Relaxed surfaces of Y2O3 (C2/m)

Miller indices refer to the conventional cell with roughly a = 13.9 Å, b = 3.5 Å, c = 8.6 Å, beta = 100.2°. A slab's termination, or an adsorbate's site, needn't be the most stable one. Unless it was free, the lattice is the bulk crystal's, which may come from another functional.

A (010) slab (54 O and 36 Y atoms), relaxed in r2SCAN+rVV10:
90
Lattice="8.5906 0 0 2.4307 13.6678 0 0 0 24.0082" pbc="T T F"
O 5.974 3.415 7.455
O 5.047 10.253 7.455
O 2.967 0.29 7.599
O 8.938 4.324 7.565
O 2.083 9.343 7.565
O 8.055 13.377 7.599
Y 4.681 1.662 7.772
Y 7.898 2.393 7.792
Y 8.076 6.336 7.766
Y 2.945 7.332 7.766
Y 3.124 11.275 7.792
Y 6.341 12.005 7.772
O 3.375 5.235 7.894
O 7.646 8.433 7.894
O 0 0 7.995
Y 1.879 4.25 9.242
Y 5.085 4.671 9.192
O 1.215 6.834 9.167
Y 5.936 8.996 9.192
Y 9.142 9.418 9.242
O 6.772 6.087 9.314
O 4.249 7.581 9.314
Y 1.723 0.507 9.38
O 3.648 2.665 9.396
O 7.373 11.002 9.396
Y 9.298 13.161 9.38
O 6.458 1.697 9.494
O 0.647 2.391 9.458
O 10.374 11.277 9.458
O 4.563 11.971 9.494
O 3.356 5.101 10.996
O 7.665 8.567 10.996
O 6.027 3.895 11.123
O 9.112 4.457 11.079
Y 8.087 6.381 11.118
Y 2.934 7.287 11.118
O 1.91 9.211 11.079
O 4.995 9.773 11.123
O 3.029 0.394 11.211
Y 4.748 1.831 11.248
Y 7.878 2.575 11.223
Y 3.144 11.092 11.223
Y 6.273 11.837 11.248
O 7.992 13.274 11.211
O 0 0 11.293
O 1.215 6.834 12.715
Y 1.928 4.258 12.785
Y 5.058 5.003 12.761
O 6.777 6.44 12.797
O 4.245 7.228 12.797
Y 5.964 8.665 12.761
Y 9.093 9.409 12.785
Y 1.719 0.453 12.891
O 0.694 2.377 12.929
O 3.779 2.939 12.885
O 7.242 10.729 12.885
O 10.327 11.29 12.929
Y 9.303 13.214 12.891
O 6.45 1.733 13.013
O 4.571 11.935 13.013
O 3.348 5.137 14.514
O 7.673 8.531 14.514
O 6.158 4.168 14.612
O 9.158 4.443 14.55
Y 8.083 6.327 14.628
Y 2.938 7.341 14.628
O 1.863 9.225 14.55
O 4.864 9.499 14.612
O 3.034 0.747 14.694
O 7.988 12.92 14.694
O 0 0 14.841
Y 4.721 2.162 14.816
Y 7.927 2.584 14.766
Y 3.094 11.084 14.766
Y 6.3 11.505 14.816
O 1.215 6.834 16.014
O 6.431 1.599 16.114
O 4.59 12.069 16.114
Y 1.73 0.498 16.242
Y 1.908 4.441 16.217
Y 5.125 5.172 16.236
Y 5.896 8.496 16.236
Y 9.113 9.227 16.217
Y 9.292 13.169 16.242
O 0.868 2.509 16.443
O 6.839 6.544 16.41
O 4.182 7.124 16.41
O 10.153 11.158 16.443
O 3.832 3.419 16.553
O 7.189 10.249 16.553

A (010) slab (81 O and 54 Y atoms), relaxed in r2SCAN+rVV10 with the first 45 atoms held:
135
Lattice="8.5906 0 0 2.4307 13.6678 0 0 0 29.2332" pbc="T T F"
Y 1.687 0.455 12.875
O 6.472 1.748 12.875
O 0.683 2.387 12.875
O 3.731 2.818 12.875
Y 1.93 4.234 12.875
Y 5.073 4.985 12.875
O 6.786 6.441 12.875
O 1.215 6.834 12.875
O 4.235 7.227 12.875
Y 5.949 8.683 12.875
Y 9.091 9.434 12.875
O 7.29 10.85 12.875
O 10.339 11.281 12.875
O 4.55 11.92 12.875
Y 9.334 13.213 12.875
O 0 0 14.617
O 3.02 0.393 14.617
Y 4.733 1.849 14.617
Y 7.876 2.6 14.617
O 6.075 4.016 14.617
O 9.123 4.447 14.617
O 3.334 5.086 14.617
Y 8.119 6.379 14.617
Y 2.902 7.288 14.617
O 7.687 8.582 14.617
O 1.898 9.221 14.617
O 4.946 9.652 14.617
Y 3.145 11.068 14.617
Y 6.288 11.819 14.617
O 8.001 13.275 14.617
Y 1.687 0.455 16.358
O 6.472 1.748 16.358
O 0.683 2.387 16.358
O 3.731 2.818 16.358
Y 1.93 4.234 16.358
Y 5.073 4.985 16.358
O 6.786 6.441 16.358
O 1.215 6.834 16.358
O 4.235 7.227 16.358
Y 5.949 8.683 16.358
Y 9.091 9.434 16.358
O 7.29 10.85 16.358
O 10.339 11.281 16.358
O 4.55 11.92 16.358
Y 9.334 13.213 16.358
O 5.986 3.436 7.439
O 5.035 10.232 7.439
O 2.973 0.291 7.593
O 8.956 4.347 7.574
O 2.065 9.321 7.574
O 8.049 13.377 7.593
Y 4.685 1.669 7.747
Y 6.336 11.999 7.747
Y 7.915 2.417 7.759
Y 8.078 6.338 7.793
Y 2.943 7.329 7.793
Y 3.107 11.251 7.759
O 3.381 5.243 7.935
O 7.64 8.425 7.935
O 0 0 7.951
Y 5.097 4.665 9.214
O 1.215 6.834 9.21
Y 5.924 9.003 9.214
Y 1.888 4.265 9.283
Y 9.134 9.403 9.283
Y 1.697 0.489 9.368
O 0.664 2.407 9.433
O 3.675 2.698 9.374
O 6.78 6.091 9.351
O 4.241 7.577 9.351
O 7.346 10.97 9.374
O 10.357 11.26 9.433
Y 9.325 13.179 9.368
O 6.467 1.731 9.458
O 4.554 11.937 9.458
O 9.125 4.489 11.121
O 3.342 5.098 11.08
Y 8.063 6.386 11.148
Y 2.958 7.282 11.148
O 7.679 8.57 11.08
O 1.897 9.179 11.121
O 0 0 11.193
O 3.027 0.382 11.161
Y 4.742 1.815 11.186
Y 7.872 2.604 11.17
O 6.023 3.94 11.16
O 4.999 9.728 11.16
Y 3.15 11.064 11.17
Y 6.28 11.853 11.186
O 7.994 13.286 11.161
O 0 0 18.04
Y 4.742 1.815 18.047
Y 6.28 11.853 18.047
O 3.027 0.382 18.072
Y 7.872 2.604 18.063
O 6.023 3.94 18.073
O 9.125 4.489 18.112
Y 8.063 6.386 18.085
Y 2.958 7.282 18.085
O 1.897 9.179 18.112
O 4.999 9.728 18.073
Y 3.15 11.064 18.063
O 7.994 13.286 18.072
O 3.342 5.098 18.153
O 7.679 8.57 18.153
O 6.467 1.731 19.775
O 0.664 2.407 19.8
O 10.357 11.26 19.8
O 4.554 11.937 19.775
Y 1.697 0.489 19.865
O 3.675 2.698 19.859
O 6.78 6.091 19.882
O 4.241 7.577 19.882
O 7.346 10.97 19.859
Y 9.325 13.179 19.865
Y 1.888 4.265 19.95
Y 5.097 4.665 20.02
O 1.215 6.834 20.023
Y 5.924 9.003 20.02
Y 9.134 9.403 19.95
O 0 0 21.282
O 3.381 5.243 21.299
O 7.64 8.425 21.299
Y 8.078 6.338 21.44
Y 2.943 7.329 21.44
Y 4.685 1.669 21.487
Y 7.915 2.417 21.474
Y 3.107 11.251 21.474
Y 6.336 11.999 21.487
O 2.973 0.291 21.64
O 8.049 13.377 21.64
O 8.956 4.347 21.659
O 2.065 9.321 21.659
O 5.986 3.436 21.794
O 5.035 10.232 21.794
